Relaxed crystal structures

Sr6Ru3O14 (P3), relaxed in r2SCAN+rVV10:
{"group": "P3", "cell": {"a": 8.889, "c": 5.065}, "sites": [["Sr", "3d", 0.0116, 0.4452, 0], ["Sr", "3d", 0.3056, 0.2165, 0.4611], ["Ru", "1a", 0, 0, 0.0182], ["Ru", "1b", "1/3", "2/3", 0.5587], ["Ru", "1c", "2/3", "1/3", 0.6867], ["O", "1a", 0, 0, 0.6689], ["O", "1b", "1/3", "2/3", 0.2072], ["O", "3d", 0.0648, 0.2082, 0.178], ["O", "3d", 0.1969, 0.7398, 0.6983], ["O", "3d", 0.4539, 0.2626, 0.902], ["O", "3d", 0.5222, 0.1198, 0.4762]]}

SrGd2O4 (Pnma), relaxed in r2SCAN+rVV10:
{"group": "Pnma", "cell": {"a": 10.032, "b": 3.466, "c": 11.999}, "sites": [["Sr", "4c", 0.2483, 0.25, 0.149], ["Gd", "4c", 0.4137, 0.25, 0.39], ["Gd", "4c", 0.4277, 0.25, 0.8866], ["O", "4c", 0.0062, 0.25, 0.2836], ["O", "4c", 0.1333, 0.25, 0.5165], ["O", "4c", 0.2168, 0.25, 0.8177], ["O", "4c", 0.4295, 0.25, 0.5804]]}

Sr3Fe2O6 (I4/mmm), relaxed in r2SCAN+rVV10:
{"group": "I4/mmm", "cell": {"a": 3.868, "c": 19.939}, "sites": [["Sr", "2a", 0, 0, 0], ["Sr", "4e", 0, 0, 0.1803], ["Fe", "4e", 0, 0, 0.398], ["O", "4e", 0, 0, 0.3034], ["O", "8g", 0, 0.5, 0.0843]]}

Sr5Cr5O14 (R-3m), relaxed in r2SCAN+rVV10:
{"group": "R-3m", "cell": {"a": 5.469, "c": 34.4}, "sites": [["Sr", "3a", 0, 0, 0], ["Sr", "6c", 0, 0, 0.1934], ["Sr", "6c", 0, 0, 0.4097], ["Cr", "3b", 0, 0, 0.5], ["Cr", "6c", 0, 0, 0.1016], ["Cr", "6c", 0, 0, 0.2901], ["O", "6c", 0, 0, 0.3391], ["O", "18h", 0.1639, 0.8361, 0.9365], ["O", "18h", 0.1665, 0.8335, 0.1333]]}

Sr2Mn2O5 (Pbam), relaxed in r2SCAN+rVV10:
{"group": "Pbam", "cell": {"a": 5.464, "b": 10.703, "c": 3.787}, "sites": [["Sr", "4g", 0.2116, 0.1359, 0], ["Mn", "4h", 0.2352, 0.38, 0.5], ["O", "2b", 0, 0, 0.5], ["O", "4g", 0.2098, 0.3954, 0], ["O", "4h", 0.031, 0.7299, 0.5]]}
